Relaxed structures: amorphous In45Ga36Sn19 oxide

A learned potential made each cell by melting and quenching, and DFT then relaxed it at 0 K.

A cell of the glass, with its volume free (Ga13In17O61Sn8), relaxed in r2SCAN+rVV10:
99
Lattice="10.8602 0 0 0 10.8602 0 0 0 10.8602" pbc="T T T"
O 3.208 0.42 0.078
O 0.906 7.943 0.396
In 10.196 0.834 0.548
O 8.083 6.715 0.456
O 7.659 3.6 0.756
Ga 0.374 3.829 0.93
O 3.326 6.203 0.895
O 8.205 0.388 0.968
Sn 6.591 1.749 1.043
O 5.825 10.598 0.95
O 3.553 8.979 1.341
Sn 7.468 9.332 1.281
Sn 3.96 4.345 1.403
Ga 8.387 5.192 1.369
Ga 4.671 7.465 1.504
O 0.878 10.467 1.503
O 10.162 2.45 1.822
O 10.214 5.173 1.766
O 4.746 2.534 1.949
O 2.04 3.925 1.959
O 5.342 5.669 2.157
In 2.879 10.847 2.17
In 0.334 8.547 2.29
O 9.095 8.924 2.427
O 6.305 8.169 2.515
O 6.981 1.725 3.014
O 8.04 5.248 3.206
O 1.806 1.454 3.342
In 8.985 2.351 3.494
O 4.419 10.836 3.543
Ga 5.217 1.626 3.606
Ga 1.546 3.26 3.62
Sn 6.458 6.329 3.806
O 0.384 7.136 3.827
In 10.083 5.465 3.877
O 1.23 9.557 4.121
O 10.685 3.49 4.257
O 4.701 7.325 4.347
O 9.67 0.453 4.408
In 8.646 9.152 4.423
Ga 0.698 0.442 4.454
In 5.204 9.297 4.694
O 2.568 4.18 4.859
O 5.7 4.877 4.987
O 7.019 10.288 4.976
O 7.678 7.344 5.059
O 4.672 2.214 5.213
O 7.906 2.825 5.275
Ga 0.884 8.179 5.416
In 3.856 5.766 5.577
O 9.601 5.367 5.947
O 9.923 8.473 5.898
O 1.529 1.115 5.96
O 2.197 6.978 6.09
In 8.262 0.779 6.159
Sn 6.046 3.284 6.217
In 2.809 2.754 6.369
O 4.166 9.699 6.53
Ga 8.905 6.965 6.583
Ga 9.023 3.769 6.658
O 9.838 2.087 6.835
O 6.423 1.388 7.142
O 1.456 9.181 7.1
O 4.33 4.02 7.179
Ga 2.073 0.019 7.311
O 4.646 6.796 7.406
Ga 5.051 0.192 7.521
O 7.344 4.085 7.486
Sn 3.112 8.051 7.626
O 8.606 10.383 7.733
O 3.522 1.229 7.83
O 1.526 3.417 8
O 10.427 7.055 7.979
O 7.847 7.519 8.006
In 0.586 5.349 8.371
O 9.713 4.106 8.548
Sn 10.713 2.247 8.623
In 9.599 8.819 8.645
O 1.185 0.684 8.791
In 4.324 5.256 8.869
O 2.457 6.461 8.938
O 5.624 10.236 9.032
O 3.146 9.236 9.247
In 7.518 0.237 9.35
In 7.645 3.606 9.501
O 9.045 1.756 9.656
In 2.75 2.07 9.729
O 6.227 5.311 9.671
Sn 6.972 7.168 9.74
O 6.323 1.962 9.953
O 10.352 10.015 10.106
O 7.834 9.046 10.192
O 3.787 3.783 10.33
O 0.821 5.041 10.431
In 1.515 9.809 10.375
O 0.753 2.387 10.558
O 5.353 7.935 10.642
Ga 4.557 9.784 10.556
Ga 1.834 6.499 10.769

A cell of the glass, with its volume free (Ga14In18O62Sn7), relaxed in r2SCAN+rVV10:
101
Lattice="10.9197 0 0 0 10.9197 0 0 0 10.9197" pbc="T T T"
O 6.43 3.6 0.003
In 2.218 9.718 0.205
O 0.416 2.49 0.315
Ga 2.287 2.241 0.458
O 4.275 10.028 0.487
O 5.717 5.999 0.59
O 4.367 2.006 0.7
Ga 4.556 3.944 0.738
Sn 7.492 2.068 0.774
In 4.556 7.855 0.795
O 8.844 0.624 0.855
O 10.399 5.207 1.011
In 7.273 9.965 1.029
Ga 9.607 6.908 1.053
O 9.096 8.818 1.06
O 2.557 7.878 1.392
O 2.743 3.798 1.483
Ga 7.047 4.924 1.55
O 2.148 0.558 1.587
O 8.387 3.573 1.884
In 4.413 0.48 2.134
O 5.905 8.686 2.118
O 8.02 6.458 2.162
O 6.61 0.828 2.255
O 5.567 4.14 2.412
O 10.823 7.561 2.374
Ga 1.61 6.923 2.662
In 10.343 4.157 2.818
Ga 0.928 0.819 2.923
O 10.26 10.883 2.855
Ga 9.915 9.092 2.969
O 0.777 2.625 3.328
Ga 2.477 3.584 3.287
O 1.321 5.249 3.423
Sn 7.007 7.736 3.443
O 8.073 9.467 3.392
O 3.608 1.931 3.577
In 8.363 0.65 3.732
O 4.237 10.244 3.899
O 2.376 7.631 4.248
In 5.479 3.265 4.302
O 7.683 2.452 4.395
O 9.455 5.01 4.453
O 5.292 7.335 4.49
Ga 3.965 8.561 4.539
O 1.488 0.085 4.557
O 3.572 4.306 4.606
O 10.231 8.52 4.782
Sn 3.416 0.672 5.207
O 7.745 7.18 5.174
O 9.534 0.537 5.465
O 5.193 1.556 5.607
O 6.6 4.489 5.574
In 2.33 5.574 5.632
Sn 9.642 6.704 5.627
In 1.192 8.747 5.715
Sn 8.573 3.644 5.763
Ga 0.337 1.087 5.93
O 10.649 2.972 6.083
O 3.271 9.249 6.176
In 6.061 6.338 6.307
O 0.69 6.67 6.303
O 2.221 1.33 6.663
In 9.203 9.928 6.841
O 0.393 10.214 6.943
O 7.229 10.721 6.909
Ga 6.339 1.446 7.025
O 8.93 5.257 6.992
O 3.925 6.163 6.961
O 7.833 2.57 7.334
O 2.248 4.079 7.272
O 9.372 7.896 7.319
Ga 0.598 3.338 7.72
O 6.198 7.865 7.803
In 4.005 8.497 8.067
Sn 4.025 4.363 8.189
O 5.272 2.533 8.282
O 5.918 5.174 8.31
O 4.857 10.487 8.293
In 1.703 0.116 8.367
O 0.165 1.632 8.351
In 9.786 6.31 8.621
In 6.823 9.856 8.755
In 7.342 3.779 8.953
O 10.914 4.573 8.985
O 2.31 9.185 9.057
O 9.004 10.196 9.056
Sn 6.316 6.74 9.616
O 4.358 7.294 9.726
In 4.669 1.031 9.772
O 8.081 5.733 9.795
O 2.605 1.2 9.852
In 10.055 1.081 10.098
O 8.866 2.874 10.131
O 3.584 4.159 10.053
O 6.666 0.604 10.339
O 10.389 7.378 10.267
Ga 9.899 9.13 10.282
O 6.887 8.551 10.37
O 0.353 10.32 10.496
Ga 10.382 3.936 10.625
